Relaxed point defects in Ti3GaC2 (P63/mmc)

Each is one defect in a periodic cell, named by the atoms that it adds and removes. Nearby atoms may have rearranged, and its site needn't be the most stable one. Unless it was free, the lattice is the bulk crystal's, which may come from another functional.

One interstitial Ni atom (C36Ga18NiTi54), relaxed in r2SCAN with the lattice free:
109
Lattice="4.6263 8.013 0 4.6263 -8.013 0 0 0 -18.268" pbc="T T T"
C 6.17 -1.788 -17.051
C 4.627 -4.463 -16.988
C 3.081 -1.786 -16.988
C 1.543 0.883 -16.985
C 4.624 0.886 -16.988
C 7.715 0.886 -16.988
C 3.086 3.55 -16.988
C 6.17 3.554 -16.986
C 4.631 6.227 -16.988
Ti 6.17 -3.531 -15.963
Ti 4.66 -0.917 -15.963
Ti 7.679 -0.917 -15.963
Ti 4.637 -6.245 -15.886
Ti 3.091 -3.565 -15.919
Ti 1.543 -0.886 -15.886
Ti 3.076 1.768 -15.886
Ti 6.17 1.766 -15.919
Ti 4.622 4.448 -15.919
Ga 6.17 -4.913 -13.707
Ga 4.623 -2.681 -13.707
Ga 3.463 -0.226 -13.707
Ga 8.876 -0.226 -13.707
Ga 6.17 -0.003 -13.707
Ni 1.543 0.883 -13.707
Ga 4.693 2.701 -13.707
Ga 7.646 2.701 -13.707
Ga 3.089 5.332 -13.707
Ga 6.17 5.259 -13.707
Ti 4.637 -6.245 -11.528
Ti 3.091 -3.565 -11.495
Ti 6.17 -3.531 -11.451
Ti 1.543 -0.886 -11.528
Ti 4.66 -0.917 -11.451
Ti 7.679 -0.917 -11.451
Ti 3.076 1.768 -11.528
Ti 6.17 1.766 -11.495
Ti 4.622 4.448 -11.495
C 4.627 -4.463 -10.426
C 3.081 -1.786 -10.426
C 6.17 -1.788 -10.363
C 1.543 0.883 -10.429
C 4.624 0.886 -10.426
C 7.715 0.886 -10.426
C 3.086 3.55 -10.426
C 6.17 3.554 -10.429
C 4.631 6.227 -10.426
Ti 4.62 -2.682 -9.113
Ti 0.006 -0.005 -9.139
Ti 3.081 -0.005 -9.139
Ti 6.17 0.001 -9.113
Ti 1.543 2.658 -9.139
Ti 4.624 2.662 -9.139
Ti 7.715 2.662 -9.139
Ti 3.092 5.331 -9.113
Ti 6.17 5.338 -9.139
C 4.628 -6.24 -7.842
C 3.083 -3.57 -7.836
C 6.17 -3.57 -7.83
C 1.543 -0.897 -7.842
C 4.626 -0.897 -7.83
C 7.713 -0.897 -7.83
C 3.085 1.773 -7.842
C 6.17 1.776 -7.836
C 4.63 4.443 -7.836
Ti 4.627 -4.463 -6.767
Ti 3.082 -1.787 -6.767
Ti 6.17 -1.788 -6.76
Ti 1.543 0.883 -6.772
Ti 4.624 0.885 -6.767
Ti 7.715 0.885 -6.767
Ti 3.086 3.55 -6.767
Ti 6.17 3.554 -6.771
Ti 4.631 6.226 -6.767
Ga 4.62 -2.683 -4.573
Ga 0.007 -0.004 -4.573
Ga 3.079 -0.004 -4.573
Ga 6.17 0.001 -4.573
Ga 1.543 2.657 -4.573
Ga 4.625 2.662 -4.573
Ga 7.714 2.662 -4.573
Ga 3.093 5.33 -4.573
Ga 6.17 5.337 -4.573
Ti 4.627 -4.463 -2.379
Ti 3.082 -1.787 -2.379
Ti 6.17 -1.788 -2.386
Ti 1.543 0.883 -2.374
Ti 4.624 0.885 -2.379
Ti 7.715 0.885 -2.379
Ti 3.086 3.55 -2.379
Ti 6.17 3.554 -2.375
Ti 4.631 6.227 -2.379
C 4.628 -6.24 -1.304
C 3.083 -3.57 -1.31
C 6.17 -3.57 -1.317
C 1.543 -0.897 -1.304
C 4.626 -0.897 -1.317
C 7.713 -0.897 -1.317
C 3.085 1.773 -1.304
C 6.17 1.776 -1.31
C 4.63 4.443 -1.31
Ti 4.62 -2.682 -0.034
Ti 0.006 -0.005 -0.007
Ti 3.081 -0.005 -0.007
Ti 6.17 0.001 -0.034
Ti 1.543 2.658 -0.007
Ti 4.624 2.662 -0.007
Ti 7.715 2.662 -0.007
Ti 3.092 5.331 -0.034
Ti 6.17 5.338 -0.007
